Relaxed surfaces of Pd6Ag2S (Fm-3m)

Miller indices refer to the conventional cell with roughly a = 8.4 Å. A slab's termination, or an adsorbate's site, needn't be the most stable one. Unless it was free, the lattice is the bulk crystal's, which may come from another functional.

A (111) slab (12 Ag, 36 Pd and 6 S atoms), relaxed in r2SCAN:
54
Lattice="5.8879 0 0 0 10.1981 0 0 0 28.8223" pbc="T T F"
S 0 10.077 7.256
Pd 0 8.196 8.432
Pd 1.558 0.93 8.454
Pd 4.33 0.93 8.454
Ag 0 3.411 8.499
Ag 2.944 8.444 8.498
Pd 2.944 3.404 8.587
Pd 1.521 5.863 8.569
Pd 4.367 5.863 8.569
Pd 2.944 0.112 10.704
Pd 1.562 2.484 10.744
Pd 4.326 2.484 10.744
Pd 0 5.183 10.739
Pd 1.389 7.553 10.731
Pd 4.498 7.553 10.731
Ag 0 10.154 10.755
Ag 2.944 5.072 10.883
S 0 3.388 12.018
S 2.944 8.506 11.985
Ag 2.944 1.689 13.206
Ag 0 6.8 13.199
Pd 0 1.578 13.289
Pd 1.561 4.292 13.303
Pd 4.327 4.292 13.303
Pd 2.944 6.701 13.278
Pd 1.382 9.4 13.276
Pd 4.505 9.4 13.276
Pd 1.382 0.798 15.546
Pd 4.505 0.798 15.546
Pd 2.944 3.497 15.544
Pd 1.561 5.906 15.519
Pd 4.327 5.906 15.519
Pd 0 8.62 15.534
Ag 0 3.398 15.623
Ag 2.944 8.509 15.617
S 2.944 1.692 16.838
S 0 6.81 16.804
Ag 2.944 5.126 17.939
Ag 0 0.044 18.068
Pd 1.389 2.645 18.091
Pd 4.498 2.645 18.091
Pd 0 5.015 18.084
Pd 1.562 7.714 18.079
Pd 4.326 7.714 18.079
Pd 2.944 10.086 18.119
Pd 2.944 6.794 20.236
Ag 2.944 1.754 20.325
Pd 1.521 4.335 20.254
Pd 4.367 4.335 20.254
Ag 0 6.787 20.323
Pd 0 2.002 20.39
Pd 1.558 9.268 20.368
Pd 4.33 9.268 20.368
S 0 0.121 21.566

A (111) slab (6 Ag, 18 Pd and 3 S atoms), relaxed in r2SCAN with the first 9 atoms held:
27
Lattice="5.8879 0 0 -2.9439 5.0991 0 0 0 27.6205" pbc="T T F"
S 0 3.399 12.007
Ag 2.944 1.7 13.209
Pd 0 1.592 13.285
Pd -1.565 4.303 13.285
Pd 1.565 4.303 13.285
Pd 1.379 0.796 15.537
Pd 4.509 0.796 15.537
Pd 2.944 3.507 15.537
Ag 0 3.399 15.613
S 0 0 7.139
Pd 1.555 0.898 8.473
Pd 4.333 0.898 8.473
Pd 2.944 3.303 8.473
Ag 0 3.399 8.487
Pd 2.944 0.113 10.728
Pd 1.57 2.493 10.728
Pd 4.318 2.493 10.728
Ag 0 0 10.795
S 2.944 1.7 16.822
Ag 0 0 17.99
Pd -1.383 2.601 18.087
Pd 1.383 2.601 18.087
Pd 0 4.996 18.087
Pd 0 1.69 20.27
Ag 2.944 1.7 20.315
Pd -1.481 4.254 20.27
Pd 1.481 4.254 20.27

A (100) slab (6 Ag, 18 Pd and 3 S atoms), relaxed in r2SCAN with the first 9 atoms held:
27
Lattice="5.8879 0 0 0 5.8879 0 0 0 24.9402" pbc="T T F"
Pd 2.944 2.944 11.363
Ag 2.944 0 11.495
Ag 0 2.944 11.495
Pd 0 0 11.627
Pd 1.379 1.379 13.577
Pd 4.509 1.379 13.577
S 2.944 2.944 13.577
Pd 1.379 4.509 13.577
Pd 4.509 4.509 13.577
Pd 0 0 7.222
Ag 2.944 0 7.459
Ag 0 2.944 7.459
Pd 2.944 2.944 7.494
S 0 0 9.405
Pd 1.562 1.562 9.41
Pd 4.326 1.562 9.41
Pd 1.562 4.326 9.41
Pd 4.326 4.326 9.41
Pd 0 0 15.621
Ag 2.944 0 15.628
Ag 0 2.944 15.628
Pd 2.944 2.944 15.762
Pd 1.567 1.567 17.622
Pd 4.321 1.567 17.622
Pd 1.567 4.321 17.622
Pd 4.321 4.321 17.622
S 0 0 17.985

A (311) slab (10 Ag, 30 Pd and 5 S atoms), relaxed in r2SCAN:
45
Lattice="5.8879 0 0 -2.9439 9.764 0 0 0 25.7772" pbc="T T F"
S 0 5.313 7.206
Ag 0 8.52 7.518
Pd 2.944 8.495 7.601
Pd 1.516 3.69 7.748
Pd 4.372 3.69 7.748
Pd 2.944 1.448 8.138
Ag 0 1.476 8.506
Pd -1.495 6.418 8.567
Pd 1.495 6.418 8.567
Pd -1.538 9.139 9.791
Pd 1.538 9.139 9.791
Pd 0 4.361 9.946
Ag 2.944 4.379 9.992
S 2.944 0.909 10.275
Pd 2.944 7.077 10.84
Ag 0 7.025 11.001
Pd 1.378 2.277 11.051
Pd 4.51 2.277 11.051
Pd 2.944 0.002 12.325
Pd -1.367 4.772 12.301
Pd 1.367 4.772 12.301
Ag 2.944 9.762 12.264
S 2.944 6.213 12.889
Pd 0 2.661 13.452
Ag 2.944 2.665 13.513
Pd -1.367 7.655 13.476
Pd 1.367 7.655 13.476
Pd 1.566 0.386 14.726
Pd 4.322 0.386 14.726
Ag 0 5.401 14.777
Pd 2.944 5.35 14.937
S 0 1.754 15.502
Ag 2.944 8.048 15.786
Pd 0 8.066 15.831
Pd 1.538 3.287 15.986
Pd 4.35 3.287 15.986
Pd -1.495 6.009 17.21
Pd 1.495 6.009 17.21
Ag 2.944 1.187 17.271
Pd 0 1.215 17.639
Pd -1.516 8.737 18.029
Pd 1.516 8.737 18.029
Pd 2.944 3.932 18.176
Ag 0 3.907 18.259
S 0 7.114 18.571

A (110) slab (8 Ag, 24 Pd and 4 S atoms), relaxed in r2SCAN:
36
Lattice="5.8879 0 0 0 8.3267 0 0 0 25.9894" pbc="T T F"
Pd 1.509 0 7.456
Pd 4.379 0 7.456
S 2.944 4.163 8.343
Ag 0 2.015 8.678
Pd 2.944 1.972 8.658
Ag 0 6.312 8.678
Pd 2.944 6.355 8.658
Pd 1.399 4.163 9.984
Pd 4.489 4.163 9.984
Pd 1.579 0 10.097
Pd 4.309 0 10.097
Pd 0 2.229 11.473
Pd 0 6.098 11.473
S 0 0 11.641
Ag 2.944 2.1 11.553
Ag 2.944 6.227 11.553
Pd 1.376 4.163 12.802
Pd 4.512 4.163 12.802
Pd 1.568 0 13.187
Pd 4.32 0 13.187
S 2.944 4.163 14.349
Ag 0 2.064 14.436
Ag 0 6.263 14.436
Pd 2.944 1.935 14.517
Pd 2.944 6.392 14.517
Pd 1.365 4.163 15.893
Pd 4.523 4.163 15.893
Pd 1.545 0 16.005
Pd 4.343 0 16.005
Ag 2.944 2.148 17.312
Pd 0 2.192 17.332
Pd 0 6.135 17.332
Ag 2.944 6.178 17.312
S 0 0 17.647
Pd 1.435 4.163 18.533
Pd 4.453 4.163 18.533

A (211) slab (14 Ag, 42 Pd and 7 S atoms), relaxed in r2SCAN with the first 22 atoms held:
63
Lattice="5.8879 0 0 0 14.4223 0 0 0 26.1902" pbc="T T F"
Pd 1.565 13.144 11.395
Pd 4.323 13.144 11.395
Pd 1.379 6.085 11.503
Pd 4.509 6.085 11.503
Pd 2.944 10.893 12.191
S 0 0 12.299
Ag 0 3.606 12.299
Ag 0 10.817 12.299
Pd 2.944 3.53 12.407
Pd 1.379 8.337 13.095
Pd 4.509 8.337 13.095
Pd 1.565 1.278 13.203
Pd 4.323 1.278 13.203
Pd 0 6.085 13.891
Ag 2.944 6.009 13.999
S 2.944 9.615 13.999
Ag 2.944 13.22 13.999
Pd 0 13.144 14.106
Pd 1.565 3.53 14.795
Pd 4.323 3.53 14.795
Pd 1.379 10.893 14.902
Pd 4.509 10.893 14.902
S 2.944 14.074 7.101
Ag 2.944 3.217 7.5
Pd 0 3.132 7.55
Ag 2.944 10.44 7.588
Pd 1.435 0.937 8.145
Pd 4.453 0.937 8.145
S 0 9.883 8.208
Pd 1.507 8.159 8.421
Pd 4.381 8.159 8.421
Pd 2.944 5.853 8.61
Ag 0 5.807 8.897
Pd 2.944 12.914 9.005
Ag 0 13.076 8.999
Pd 1.397 3.452 9.796
Pd 4.491 3.452 9.796
Pd 1.445 10.733 9.848
Pd 4.443 10.733 9.848
Pd 0 1.216 10.451
Ag 2.944 1.141 10.616
S 2.944 4.833 10.572
Pd 0 8.362 10.735
Ag 2.944 8.381 10.752
Ag 0 1.237 15.526
Pd 2.944 1.261 15.538
Ag 0 8.42 15.557
S 0 4.822 15.726
Pd 2.944 8.353 15.804
Pd 1.455 13.355 16.492
Pd 4.432 13.355 16.492
Pd 1.518 6.157 16.617
Pd 4.369 6.157 16.617
Pd 0 11.147 17.198
Ag 2.944 3.814 17.338
Ag 2.944 11.094 17.273
Pd 0 3.728 17.636
Pd 1.46 1.465 17.822
Pd 4.428 1.465 17.822
Pd 1.354 8.948 17.879
Pd 4.534 8.948 17.879
S 2.944 14.152 18.082
Pd 2.944 7.029 18.628
